Relaxed point defects in Ba3P2O8 (R-3m)

Each is one defect in a periodic cell, named by the atoms that it adds and removes. Nearby atoms may have rearranged, and its site needn't be the most stable one. Unless it was free, the lattice is the bulk crystal's, which may come from another functional.

O in place of one P atom (Ba12O33P7, charge -1), loosely relaxed in r2SCAN:
52
Lattice="-5.6131 -3.2407 7.0213 0 6.4814 7.0213 -5.6131 3.2407 -7.0213" pbc="T T T"
Ba -5.607 3.234 -7.006
O -7.135 2.367 -4.894
O -4.044 2.362 -4.934
O -5.584 5.036 -4.933
Ba -5.692 3.183 -2.741
P -8.473 1.583 -1.553
P -2.834 1.665 -1.589
P -5.591 6.433 -1.594
O -2.885 1.692 -0.056
O -5.607 6.395 -0.061
O -8.569 1.529 -0.028
O -5.985 3.007 0.033
Ba -2.84 4.838 0.098
O -5.787 3.115 1.418
O -5.75 1.744 2.01
O -4.052 -0.863 2.131
O -7.127 -0.8 2.071
O -7.069 3.913 2.069
O -9.881 3.956 2.07
O -8.409 6.664 2.115
O -3.881 4.227 2.331
Ba -8.428 1.623 2.633
Ba -2.943 1.861 2.579
Ba -5.488 6.213 2.57
Ba -5.614 0.012 4.405
Ba -8.403 4.845 4.404
Ba -2.73 4.908 4.413
O -8.452 -0.132 4.888
O -9.953 2.463 4.898
O -4.364 2.492 4.939
O -1.247 2.49 4.889
O -5.628 4.686 4.939
O -4.074 7.394 4.895
O -7.155 -2.288 4.958
O -2.841 -0.194 4.965
O -6.873 2.501 4.969
O -7.199 7.344 4.964
P -5.611 3.234 5.468
O -5.566 -0.007 7.043
Ba -2.807 1.656 6.999
O -5.574 3.256 7.004
O -8.394 4.893 7.048
Ba -5.577 6.44 6.988
O -2.785 4.905 7.097
P -5.545 0.007 8.577
P -8.375 4.915 8.584
P -2.782 4.889 8.634
O -6.752 0.782 9.116
O -8.304 3.483 9.128
Ba -5.582 3.251 9.644
O -4.106 4.108 11.899
O -5.561 1.421 11.959

O in place of one P atom (Ba12O33P7, charge -3), loosely relaxed in r2SCAN:
52
Lattice="-5.6131 -3.2407 7.0213 0 6.4814 7.0213 -5.6131 3.2407 -7.0213" pbc="T T T"
O -7.173 2.4 -4.928
O -4.061 2.387 -4.893
O -5.599 5.04 -4.93
Ba -5.6 3.158 -2.817
P -8.444 1.643 -1.593
P -2.731 1.625 -1.588
P -5.631 6.406 -1.597
O -5.406 2.753 -0.286
O -8.472 1.624 -0.063
O -2.634 1.619 -0.06
O -5.633 6.307 -0.063
Ba -3.026 4.73 0.123
Ba -8.257 4.775 0.145
O -5.971 2.845 1.06
O -5.561 1.685 1.929
O -9.997 4.003 2.042
O -7.14 -0.803 2.117
O -4.091 -0.773 2.124
O -3.924 4.183 2.388
O -7.355 4.257 2.478
Ba -8.213 1.879 2.587
Ba -2.969 1.869 2.586
Ba -5.62 6.03 2.607
Ba -5.606 0.057 4.369
Ba -2.77 4.89 4.405
Ba -8.505 4.903 4.463
O -8.382 -0.168 4.905
O -2.795 -0.145 4.916
O -9.982 2.476 4.874
O -1.277 2.468 4.88
O -3.978 7.344 4.94
O -7.215 7.355 4.897
O -5.61 4.655 5.022
O -0.025 4.652 4.993
O -6.868 2.46 5.079
O -4.354 2.462 5.079
P -5.612 3.214 5.566
O -5.562 -0.085 7.005
Ba -5.619 6.479 6.977
Ba -5.607 -3.188 7.052
O -5.61 3.278 7.097
O -8.425 4.99 7.091
O -2.845 4.999 7.07
P -5.601 -0.008 8.537
P -8.4 4.94 8.623
P -2.843 4.961 8.603
O -6.841 0.747 9.027
O -8.33 3.484 9.097
O -2.915 3.509 9.088
Ba -5.62 3.24 9.653
O -7.076 4.164 11.895
O -4.121 4.197 11.925

O in place of one P atom (Ba12O33P7, charge -5), loosely relaxed in r2SCAN:
52
Lattice="-5.6131 -3.2407 7.0213 0 6.4814 7.0213 -5.6131 3.2407 -7.0213" pbc="T T T"
Ba -5.618 3.224 -6.952
O -7.158 2.335 -4.892
O -4.079 2.331 -4.872
O -5.616 5.015 -4.877
Ba -5.612 3.237 -2.748
P -8.413 1.597 -1.57
P -2.78 1.569 -1.576
P -5.622 6.591 -1.62
O -5.471 2.67 -0.305
O -5.642 4.14 -0.306
O -5.625 6.729 -0.092
O -2.706 1.548 -0.046
O -8.43 1.603 -0.038
Ba -8.198 4.714 0.122
Ba -3.099 4.661 0.11
Ba -5.615 0.2 0.151
O -1.242 3.975 2.039
O -2.804 6.634 2.02
O -7.167 -0.959 2.109
O -4.068 -0.951 2.12
O -9.998 3.981 2.066
O -8.435 6.64 2.057
O -7.282 4.143 2.415
O -3.972 4.136 2.41
O -5.623 1.306 2.456
Ba -5.625 5.973 2.519
Ba -8.045 1.812 2.621
Ba -3.19 1.802 2.609
Ba -5.614 -0.047 4.444
Ba -8.425 4.875 4.42
Ba -2.822 4.862 4.417
O -8.402 -0.218 4.93
O -2.799 -0.194 4.927
O -9.965 2.644 4.896
O -1.278 2.644 4.895
O -7.191 7.32 4.913
O -4.011 7.296 4.926
O -5.625 4.677 5.11
O -6.891 2.485 5.177
O -4.359 2.487 5.152
P -5.622 3.228 5.64
O -5.589 -0.136 7.067
O -2.767 4.931 7.077
O -8.493 4.972 7.073
O -5.605 3.273 7.167
P -5.614 -0.036 8.596
P -8.449 4.864 8.6
P -2.793 4.861 8.607
Ba -5.623 3.221 9.667
O -5.621 1.562 11.861
O -7.121 4.101 11.927
O -4.084 4.125 11.973

O in place of one P atom (Ba12O33P7, charge -7), loosely relaxed in r2SCAN:
52
Lattice="-5.6131 -3.2407 7.0213 0 6.4814 7.0213 -5.6131 3.2407 -7.0213" pbc="T T T"
O -3.983 2.272 -4.871
O -7.161 2.411 -4.924
O -5.654 4.997 -4.904
Ba -5.672 3.254 -2.703
O -1.603 0.917 -1.929
P -2.895 1.665 -1.543
P -8.234 1.629 -1.399
P -5.522 6.306 -1.42
O -6.897 2.337 -0.565
O -5.453 4.78 -0.61
O -8.846 1.251 0.024
O -3.063 1.764 -0.022
Ba -8.034 4.669 0.048
O -5.557 7.003 0.014
Ba -5.616 0.123 0.122
Ba -2.916 4.797 0.114
O -8.37 6.682 1.889
O -4.065 -0.953 2.132
O -1.194 4.002 2.122
O -7.069 -0.977 2.208
O -2.666 6.602 2.226
O -5.563 1.34 2.387
O -3.938 4.153 2.369
Ba -8.007 1.852 2.527
O -7.244 4.19 2.451
Ba -5.598 6.017 2.555
Ba -3.146 1.817 2.671
Ba -5.552 -0.114 4.426
Ba -2.674 4.854 4.425
Ba -8.428 4.879 4.505
O -9.793 2.684 4.83
O -7.21 7.172 4.831
O -8.455 -0.152 4.901
O -2.952 -0.204 4.929
O -1.286 2.648 4.899
O -4.104 7.385 4.91
O -5.53 4.654 5.139
O -6.785 2.462 5.153
O -4.268 2.478 5.184
P -5.54 3.206 5.661
O -5.864 -0.151 7.038
O -2.829 5.131 7.041
Ba -11.097 6.401 6.988
O -5.565 3.23 7.191
O -8.269 4.748 7.173
P -5.656 -0.063 8.555
P -2.784 4.931 8.559
P -8.326 4.796 8.701
O -4.351 0.67 8.881
Ba -5.439 3.138 9.765
O -5.556 1.425 11.874
O -4.008 4.105 11.882

O in place of one P atom (Ba12O33P7, charge +2, atomic moments summing to 0.9 μB), loosely relaxed in r2SCAN:
52
Lattice="-5.6131 -3.2407 7.0213 0 6.4814 7.0213 -5.6131 3.2407 -7.0213" pbc="T T T"
O -7.187 2.341 -4.906
O -4.073 2.279 -4.933
O -5.635 5.029 -4.928
Ba -5.661 3.216 -2.631
O -4.362 5.686 -1.995
P -8.442 1.574 -1.53
P -2.861 1.666 -1.511
P -5.634 6.425 -1.516
O -8.498 1.48 -0.004
O -2.92 1.707 0.019
O -5.723 6.429 0.015
O -4.575 4.134 1.036
O -6.344 2.788 1.093
O -7.065 3.685 1.8
O -5.805 1.832 1.855
O -7.159 -0.952 2.117
O -4.102 -0.895 2.144
O -9.982 3.977 2.135
O -1.279 3.978 2.131
O -8.454 6.637 2.127
O -2.803 6.58 2.129
O -4.344 3.929 2.239
Ba -2.755 1.561 2.623
Ba -5.657 6.551 2.629
Ba -8.545 1.515 2.669
Ba -5.621 -0.09 4.394
Ba -8.5 4.855 4.39
Ba -2.705 4.939 4.464
O -6.836 2.526 4.671
O -4.319 2.526 4.667
O -5.586 4.707 4.664
O -8.454 -0.133 4.945
O -1.264 2.457 4.935
O -7.197 -2.315 5.022
O -2.803 -0.189 5.024
O -7.163 7.353 4.962
O -4.113 7.414 4.967
P -5.576 3.254 5.18
O -5.567 3.262 6.727
Ba -7.995 1.795 6.878
Ba -3.042 1.779 6.948
Ba -5.625 6.212 6.952
Ba -11.205 6.468 7.038
O -5.629 0.065 7.079
O -8.38 4.753 7.07
O -2.882 4.857 7.091
P -5.627 0.015 8.618
P -8.414 4.792 8.608
P -2.844 4.857 8.625
Ba -5.598 3.238 9.703
O -4.084 4.111 11.929
O -5.601 1.405 12

O in place of one P atom (Ba12O33P7, charge -2, atomic moments summing to 0.9 μB), loosely relaxed in r2SCAN:
52
Lattice="-5.6131 -3.2407 7.0213 0 6.4814 7.0213 -5.6131 3.2407 -7.0213" pbc="T T T"
O -7.185 2.395 -4.926
O -4.069 2.389 -4.905
O -5.619 5.043 -4.918
Ba -5.598 3.167 -2.8
P -2.758 1.619 -1.575
P -8.419 1.656 -1.577
P -5.629 6.417 -1.601
O -5.438 2.766 -0.165
O -5.624 6.319 -0.068
Ba -0.013 0.042 0.04
O -2.665 1.604 -0.046
O -8.399 1.678 -0.045
Ba -8.337 4.819 0.092
Ba -2.951 4.796 0.058
O -5.612 2.946 1.232
O -5.59 1.671 1.926
O -1.256 3.988 2.03
O -7.149 -0.811 2.116
O -4.104 -0.802 2.118
O -10.014 4.008 2.081
O -3.957 4.186 2.346
O -7.311 4.212 2.369
Ba -8.269 1.832 2.59
Ba -2.934 1.787 2.593
Ba -5.653 6.14 2.585
Ba -5.614 0.029 4.397
Ba -8.487 4.906 4.432
Ba -2.78 4.89 4.435
O -8.407 -0.171 4.924
O -2.793 -0.141 4.901
O -9.98 2.482 4.868
O -1.278 2.478 4.877
O -7.191 7.37 4.904
O -6.882 2.464 5.022
O -4.37 2.468 4.997
O -5.627 4.652 4.969
O -4.011 7.345 4.952
P -5.623 3.209 5.511
O -5.571 -0.055 7.03
O -5.608 3.259 7.045
Ba -5.636 6.407 6.968
O -2.852 4.935 7.078
O -8.415 4.973 7.076
P -5.618 0 8.563
P -8.41 4.936 8.612
P -2.848 4.935 8.614
O -8.351 3.479 9.099
O -2.908 3.489 9.129
Ba -5.634 3.246 9.643
O -7.106 4.154 11.901
O -5.635 1.421 12.003
O -4.098 4.19 11.975

O in place of one P atom (Ba12O33P7, charge -4, atomic moments summing to 0.9 μB), loosely relaxed in r2SCAN:
52
Lattice="-5.6131 -3.2407 7.0213 0 6.4814 7.0213 -5.6131 3.2407 -7.0213" pbc="T T T"
O -7.182 2.341 -4.893
O -4.102 2.348 -4.891
O -5.605 4.994 -4.897
Ba -5.631 3.229 -2.805
P -8.383 1.637 -1.565
P -2.757 1.572 -1.586
P -5.636 6.547 -1.587
O -5.093 2.749 -0.167
O -2.615 1.516 -0.06
O -5.755 3.965 -0.142
O -5.646 6.697 -0.061
O -8.301 1.681 -0.035
Ba -5.647 0.099 0.116
Ba -3.064 4.698 0.118
Ba -8.349 4.776 0.12
O -1.243 3.943 2.007
O -2.815 6.662 2.004
O -7.188 -0.926 2.122
O -4.094 -0.937 2.138
O -10.004 3.97 2.13
O -8.466 6.646 2.127
O -5.653 1.372 2.331
O -7.248 4.136 2.324
O -3.994 4.169 2.403
Ba -8.093 1.814 2.626
Ba -3.202 1.843 2.56
Ba -5.62 6.016 2.552
Ba -5.604 -0.019 4.405
Ba -2.83 4.85 4.427
Ba -8.431 4.869 4.394
O -8.388 -0.212 4.935
O -2.795 -0.163 4.907
O -1.284 2.577 4.936
O -7.152 7.372 4.903
O -9.989 2.563 4.952
O -4.02 7.318 4.955
O -6.919 2.485 5.141
O -4.395 2.485 5.091
O -5.661 4.671 5.083
P -5.648 3.221 5.606
O -5.494 -0.114 7.063
O -5.608 3.253 7.137
O -2.816 4.869 7.103
O -8.482 5.013 7.062
Ba -0.053 6.448 7.078
P -5.592 -0.048 8.593
P -8.459 4.892 8.592
P -2.824 4.855 8.636
Ba -5.657 3.214 9.676
O -5.624 1.503 11.867
O -7.121 4.1 11.869
O -4.055 4.138 12.031

O in place of one P atom (Ba12O33P7, charge -6, atomic moments summing to 0.8 μB), loosely relaxed in r2SCAN:
52
Lattice="-5.6131 -3.2407 7.0213 0 6.4814 7.0213 -5.6131 3.2407 -7.0213" pbc="T T T"
O -3.975 2.297 -4.865
O -7.183 2.43 -4.922
O -5.645 5.01 -4.908
Ba -5.648 3.237 -2.675
O -1.581 0.92 -1.929
P -2.878 1.658 -1.535
P -8.236 1.629 -1.411
P -5.528 6.306 -1.417
O -6.881 2.325 -0.596
O -5.455 4.783 -0.593
Ba -5.633 0.104 0.032
O -8.842 1.277 0.025
O -3.046 1.75 -0.013
Ba -8.036 4.642 0.05
O -5.567 7.003 0.02
Ba -2.918 4.79 0.108
O -4.092 -0.886 2.132
O -1.205 3.999 2.123
O -7.062 -0.917 2.207
O -2.662 6.628 2.227
O -5.539 1.493 2.348
O -3.946 4.044 2.373
O -7.233 4.09 2.442
Ba -5.605 5.99 2.536
Ba -8.187 1.814 2.575
Ba -2.963 1.781 2.706
Ba -2.688 4.849 4.437
Ba -5.541 -0.092 4.474
Ba -8.429 4.867 4.498
O -9.8 2.667 4.828
O -7.22 7.156 4.819
O -8.44 -0.157 4.91
O -2.945 -0.201 4.915
O -1.287 2.635 4.898
O -4.084 7.376 4.91
O -6.785 2.44 5.138
O -5.534 4.639 5.122
O -4.271 2.457 5.17
P -5.541 3.19 5.648
O -5.845 -0.129 7.038
O -2.86 5.126 7.047
Ba -11.091 6.391 6.987
O -5.571 3.223 7.178
O -8.255 4.775 7.175
P -5.653 -0.046 8.555
P -2.812 4.956 8.567
P -8.314 4.826 8.703
O -4.351 0.683 8.905
O -2.79 3.467 8.945
Ba -5.454 3.151 9.759
O -5.558 1.409 11.879
O -4.014 4.12 11.886

Ba in place of one O atom (Ba13O31P8, charge +2), loosely relaxed in r2SCAN:
52
Lattice="-5.6131 -3.2407 7.0213 0 6.4814 7.0213 -5.6131 3.2407 -7.0213" pbc="T T T"
O -5.611 5.069 -4.973
Ba -5.617 2.99 -3.54
O -8.174 3.188 -2.117
O -3.054 3.187 -2.124
O -9.533 1.034 -1.987
O -1.696 1.033 -1.984
P -8.215 1.731 -1.585
P -3.014 1.731 -1.589
P -5.614 6.514 -1.603
Ba -5.598 3.665 -0.676
O -8.019 1.803 -0.056
O -3.214 1.811 -0.06
O -5.62 6.308 -0.06
P -5.619 3.038 1.938
O -8.415 6.669 2.125
O -2.807 6.666 2.132
O -7.144 -0.892 2.152
O -4.08 -0.889 2.154
O -9.969 4.012 2.168
O -1.249 4.012 2.177
O -6.88 3.927 2.308
O -4.349 3.927 2.285
Ba -5.615 6.304 2.583
Ba -8.402 1.658 2.688
O -5.613 1.675 2.653
Ba -2.826 1.659 2.684
Ba -8.393 4.899 4.414
Ba -2.833 4.9 4.415
Ba -5.614 -0.036 4.482
O -7.023 7.448 4.824
O -4.208 7.449 4.823
O -9.955 2.566 4.905
O -1.265 2.556 4.896
O -6.876 2.55 4.966
O -4.349 2.553 4.962
O -5.614 4.719 5.002
P -5.612 3.259 5.496
Ba -5.611 -3.066 6.89
O -5.609 3.171 7.041
O -8.113 4.724 7.011
O -3.118 4.732 7.008
O -5.618 0.11 7.106
Ba -8.117 1.783 7.079
Ba -3.101 1.785 7.071
Ba -5.615 6.375 7.071
P -8.317 4.832 8.521
P -2.908 4.837 8.517
P -5.611 0.07 8.643
O -9.62 5.609 8.783
O -1.606 5.616 8.777
Ba -5.61 3.286 9.753
O -5.616 1.519 12.037

Ba in place of one O atom (Ba13O31P8, charge +4), loosely relaxed in r2SCAN:
52
Lattice="-5.6131 -3.2407 7.0213 0 6.4814 7.0213 -5.6131 3.2407 -7.0213" pbc="T T T"
O -5.581 4.982 -5.034
O -7.037 2.251 -4.357
Ba -5.328 3.441 -2.801
P -2.879 1.502 -1.663
P -5.648 6.495 -1.734
Ba -7.24 0.949 -1.627
O -5.842 3.006 -0.231
O -5.667 6.511 -0.201
O -2.788 1.384 -0.129
O -8.792 1.77 0.211
P -5.662 3.111 1.299
O -4.355 3.853 1.699
O -9.594 -0.886 1.925
O -7.058 -0.86 1.887
O -5.601 1.674 1.875
O -6.849 3.882 1.92
O -9.913 3.949 1.966
Ba -5.36 6.326 2.357
O -3.935 -0.972 2.522
Ba -8.347 1.579 2.589
Ba -2.823 1.663 2.598
O -8.265 6.591 2.681
Ba -5.845 0.134 4.056
Ba -2.76 4.83 4.065
Ba -8.463 4.522 4.228
O -1.28 2.525 4.747
O -4.289 2.748 4.714
O -1.731 7.187 4.724
O -9.981 2.517 4.812
O -8.405 -0.259 4.907
O -6.794 2.543 4.881
O -5.71 4.836 4.862
O -4.248 7.384 4.877
O -4.588 -2.039 5.268
O -3.342 0.088 5.298
P -5.554 3.35 5.343
P -4.073 -0.923 6.157
O -8.319 5.127 6.803
O -5.351 -0.182 6.878
Ba -8.377 1.612 6.851
O -5.419 3.322 6.878
Ba -2.695 2.002 7.039
Ba -0.284 6.178 7.044
Ba -4.909 6.06 7.214
O -2.601 4.727 7.584
P -8.331 4.948 8.337
P -5.519 -0.065 8.53
O -6.811 0.686 8.79
O -8.321 3.45 8.76
P -2.659 4.773 9.116
Ba -5.656 3.226 9.632
O -5.64 1.454 11.762

Ba in place of one O atom (Ba13O31P8, charge -2), loosely relaxed in r2SCAN:
52
Lattice="-5.6131 -3.2407 7.0213 0 6.4814 7.0213 -5.6131 3.2407 -7.0213" pbc="T T T"
O -5.595 5.026 -4.906
Ba -5.436 2.391 -3.124
O -8.38 3.141 -1.907
P -5.587 6.952 -1.783
O -3.904 0.813 -1.713
P -2.632 1.616 -1.438
P -8.454 1.663 -1.44
Ba -5.916 4.296 -0.803
O -5.596 7.097 -0.264
Ba -2.761 4.709 0.044
Ba -5.66 0.01 0.106
O -8.511 1.594 0.087
O -2.397 1.737 0.067
P -5.485 3.014 1.707
O -2.803 6.623 1.988
O -7.158 -0.932 2.121
O -1.245 3.981 2.062
Ba -5.717 6.089 2.078
O -8.506 6.67 2.137
O -4.088 -0.859 2.182
O -9.978 3.968 2.183
O -6.869 3.683 2.253
O -5.565 1.567 2.379
O -4.239 3.709 2.449
Ba -8.474 1.608 2.778
Ba -2.638 1.592 2.83
Ba -8.305 4.957 4.314
Ba -3.01 5.005 4.345
Ba -5.599 0.008 4.423
O -1.301 3.062 4.782
O -8.314 -0.234 4.916
O -9.974 2.852 4.854
O -4.093 -2.216 4.957
O -6.977 2.512 5.004
O -4.464 2.496 4.98
O -5.687 4.691 5.013
O -7.238 7.353 5.077
P -5.713 3.235 5.503
Ba -5.579 -3.113 6.99
O -5.688 3.192 7.041
O -8.177 4.846 6.953
O -5.503 0.009 7.091
Ba -3.285 1.758 7.123
O -3.081 4.791 7.057
P -8.347 4.828 8.463
P -5.595 -0.005 8.624
P -2.904 4.865 8.571
O -9.62 5.582 8.852
O -1.605 5.584 8.945
Ba -5.681 3.327 9.649
O -5.469 1.867 11.675
O -7.077 4.104 11.936

Ba in place of one O atom (Ba13O31P8, charge -4), loosely relaxed in r2SCAN:
52
Lattice="-5.6131 -3.2407 7.0213 0 6.4814 7.0213 -5.6131 3.2407 -7.0213" pbc="T T T"
O -5.607 4.988 -4.908
Ba -5.346 2.506 -3.107
P -5.547 6.894 -1.815
P -8.562 1.591 -1.542
P -2.617 1.606 -1.452
Ba -6.164 4.248 -0.756
O -5.542 7.045 -0.294
O -8.73 1.313 -0.053
O -2.335 1.683 0.046
Ba -5.677 0.262 0.124
Ba -2.9 4.641 0.075
P -5.569 3.097 1.714
O -1.604 -0.876 1.972
O -1.221 3.967 2.034
O -2.788 6.639 2.017
O -7.132 -0.92 2.079
O -4.098 -0.812 2.101
Ba -5.777 6.137 2.094
O -9.955 3.907 2.175
O -5.445 1.616 2.444
O -4.176 3.772 2.436
Ba -8.337 1.679 2.585
O -6.711 3.807 2.694
Ba -2.703 1.627 2.819
Ba -3.046 4.986 4.338
Ba -5.622 0.061 4.42
Ba -8.283 4.916 4.353
O -1.273 3.069 4.734
O -9.955 2.775 4.824
O -8.311 -0.239 4.914
O -4.459 2.563 4.994
O -7.263 7.411 4.981
O -2.939 -0.15 5.13
O -6.963 2.506 5.133
O -5.69 4.738 5.183
O -3.878 7.274 5.293
P -5.704 3.259 5.588
O -8.166 4.772 6.946
Ba -5.596 -3.156 6.959
O -2.962 4.805 7.046
O -5.477 -0.051 7.085
Ba -3.284 1.79 7.128
O -5.616 3.157 7.119
P -8.329 4.823 8.451
P -5.584 -0.046 8.614
P -2.894 4.893 8.565
O -9.588 5.608 8.817
O -2.924 3.471 9.177
Ba -5.671 3.326 9.653
O -5.409 1.822 11.664
O -4.154 4.202 11.786
O -7.064 4.11 11.896

Ba in place of one O atom (Ba13O31P8, charge +3, atomic moments summing to 0.7 μB), loosely relaxed in r2SCAN:
52
Lattice="-5.6131 -3.2407 7.0213 0 6.4814 7.0213 -5.6131 3.2407 -7.0213" pbc="T T T"
Ba -5.611 3.229 -3.456
O -8.222 3.185 -2.133
O -2.999 3.186 -2.141
O -9.535 1.021 -1.871
O -1.695 1.019 -1.878
P -8.208 1.745 -1.57
P -3.018 1.749 -1.573
P -5.614 6.378 -1.618
Ba -5.614 3.444 -0.512
O -5.616 6.18 -0.071
O -7.918 1.875 -0.045
O -3.304 1.883 -0.047
O -9.964 4.002 2.142
O -8.443 6.655 2.141
O -2.782 6.655 2.146
O -7.14 -0.887 2.152
O -4.083 -0.886 2.159
P -5.612 3.196 2.194
O -1.257 4.001 2.154
O -4.322 3.985 2.347
O -6.901 3.985 2.358
O -5.612 1.716 2.482
Ba -8.418 1.645 2.633
Ba -2.804 1.644 2.631
Ba -5.614 6.471 2.616
Ba -8.443 4.925 4.436
Ba -2.786 4.926 4.439
Ba -5.615 -0.059 4.473
O -7.024 7.46 4.829
O -4.208 7.468 4.834
O -9.973 2.418 4.867
O -1.256 2.417 4.869
O -6.869 2.557 4.894
O -4.36 2.558 4.886
O -5.615 4.726 4.898
P -5.614 3.277 5.43
O -5.617 0.265 7.043
Ba -8.127 1.804 7.025
Ba -3.101 1.808 7.022
O -5.611 3.26 6.972
O -8.197 4.757 7.036
O -3.03 4.764 7.036
Ba -5.613 6.261 7.028
P -5.613 0.105 8.567
P -8.332 4.833 8.56
P -2.893 4.835 8.56
O -5.611 -1.405 8.891
O -9.64 5.584 8.887
O -1.584 5.585 8.886
Ba -5.611 3.26 9.716
O -5.613 1.385 12.028
Ba -5.616 3.225 13.901

Ba in place of one O atom (Ba13O31P8, charge +1, atomic moments summing to 0.6 μB), loosely relaxed in r2SCAN:
52
Lattice="-5.6131 -3.2407 7.0213 0 6.4814 7.0213 -5.6131 3.2407 -7.0213" pbc="T T T"
O -5.593 5.06 -4.997
Ba -5.647 2.982 -3.52
O -3.009 3.18 -2.161
O -8.241 3.168 -2.144
O -1.663 1.031 -1.972
P -5.632 6.582 -1.654
P -8.254 1.712 -1.613
P -2.982 1.737 -1.596
Ba -5.6 3.646 -0.681
O -8.105 1.774 -0.078
O -3.159 1.843 -0.066
O -5.695 6.513 -0.113
P -5.556 3.129 1.967
O -9.952 3.997 2.14
O -1.236 3.998 2.147
O -8.411 6.669 2.123
O -2.785 6.655 2.128
O -7.126 -0.898 2.153
O -4.089 -0.891 2.165
O -6.884 3.904 2.401
Ba -5.589 6.277 2.485
O -5.608 1.673 2.559
O -4.291 3.868 2.57
Ba -8.38 1.669 2.678
Ba -2.817 1.659 2.687
Ba -8.358 4.898 4.415
Ba -5.611 -0.003 4.465
Ba -2.851 4.923 4.46
O -1.27 2.608 4.838
O -7.062 7.417 4.816
O -4.175 7.434 4.841
O -9.956 2.635 4.903
O -3.955 -2.232 4.999
O -6.889 2.523 5.006
O -4.373 2.504 5.026
O -5.625 4.696 5.08
P -5.628 3.231 5.551
Ba -5.566 -3.1 6.887
O -8.112 4.733 7.013
O -3.174 4.715 7.014
O -5.597 0.092 7.077
Ba -8.163 1.732 7.09
Ba -3.061 1.76 7.074
O -5.638 3.132 7.094
Ba -5.617 6.435 7.085
P -8.298 4.825 8.525
P -2.929 4.833 8.514
P -5.597 0.059 8.613
O -1.627 5.619 8.733
O -9.601 5.589 8.806
Ba -5.605 3.265 9.74
O -5.624 1.577 11.934

Ba in place of one O atom (Ba13O31P8, charge -1, atomic moments summing to 0.6 μB), loosely relaxed in r2SCAN:
52
Lattice="-5.6131 -3.2407 7.0213 0 6.4814 7.0213 -5.6131 3.2407 -7.0213" pbc="T T T"
O -5.6 5.009 -4.876
Ba -5.492 2.452 -3.205
O -8.355 3.146 -1.918
P -5.585 6.919 -1.759
P -2.714 1.643 -1.471
P -8.431 1.665 -1.453
Ba -5.899 4.242 -0.798
O -5.579 7.036 -0.235
O -2.526 1.73 0.044
Ba -5.634 0.014 0.101
O -8.468 1.613 0.075
P -5.46 3.022 1.704
O -2.815 6.636 2.018
O -7.151 -0.926 2.127
O -1.242 3.97 2.113
Ba -5.654 6.109 2.109
O -8.47 6.655 2.138
O -4.083 -0.883 2.191
O -6.843 3.727 2.208
O -9.974 3.953 2.198
O -5.561 1.588 2.393
O -4.227 3.725 2.455
Ba -8.425 1.622 2.733
Ba -2.676 1.586 2.82
Ba -8.313 4.96 4.333
Ba -5.6 0.009 4.415
Ba -2.973 4.975 4.379
O -1.302 3.029 4.819
O -8.432 -0.181 4.93
O -9.983 2.805 4.868
O -4.077 -2.216 4.962
O -6.961 2.518 4.971
O -4.448 2.493 4.982
O -5.669 4.691 5.013
O -7.208 7.368 5.051
O -3.958 7.302 5.189
P -5.7 3.233 5.494
Ba -5.604 -3.101 6.981
O -5.702 3.153 7.036
O -8.158 4.819 6.962
O -5.542 0.002 7.121
Ba -8.273 1.526 7.083
Ba -3.3 1.757 7.137
O -3.106 4.766 7.055
P -8.339 4.836 8.47
P -2.904 4.847 8.565
P -5.599 -0.019 8.66
O -9.614 5.598 8.841
O -1.605 5.58 8.912
Ba -5.663 3.33 9.673
O -5.477 1.84 11.707
O -7.114 4.177 11.929

Ba in place of one O atom (Ba13O31P8, charge -3, atomic moments summing to 0.6 μB), loosely relaxed in r2SCAN:
52
Lattice="-5.6131 -3.2407 7.0213 0 6.4814 7.0213 -5.6131 3.2407 -7.0213" pbc="T T T"
O -5.623 4.981 -4.905
Ba -5.314 2.594 -3.183
O -7.22 1.021 -2.025
P -5.549 6.831 -1.794
P -8.548 1.621 -1.52
P -2.65 1.599 -1.501
Ba -6.214 4.185 -0.765
O -5.552 6.937 -0.265
O -8.717 1.329 -0.032
O -2.428 1.64 0.01
Ba -5.623 0.258 0.112
Ba -2.883 4.664 0.069
P -5.56 3.123 1.716
O -1.577 -0.882 1.976
O -2.792 6.637 2.037
O -7.117 -0.926 2.064
O -4.074 -0.825 2.124
O -1.248 3.957 2.062
O -9.979 3.9 2.198
Ba -5.704 6.184 2.162
O -8.492 6.703 2.17
O -4.196 3.795 2.434
O -5.463 1.652 2.454
Ba -8.308 1.7 2.571
O -6.736 3.866 2.622
Ba -2.735 1.616 2.802
Ba -5.621 0.07 4.406
Ba -8.291 4.933 4.367
Ba -2.996 4.94 4.357
O -1.277 3.021 4.736
O -9.958 2.713 4.835
O -8.312 -0.229 4.891
O -4.453 2.563 5.008
O -6.955 2.525 5.098
O -3.899 7.272 5.149
O -2.978 -0.111 5.174
O -5.669 4.748 5.152
P -5.702 3.274 5.578
O -8.165 4.74 6.942
Ba -5.597 -3.163 6.964
O -5.521 -0.029 7.1
O -5.63 3.174 7.112
O -2.959 4.795 7.059
Ba -3.343 1.818 7.18
P -8.314 4.814 8.445
P -5.608 -0.047 8.632
P -2.87 4.885 8.578
O -9.581 5.595 8.806
Ba -5.656 3.319 9.674
O -5.418 1.771 11.707
O -4.123 4.207 11.798
O -7.067 4.115 11.886
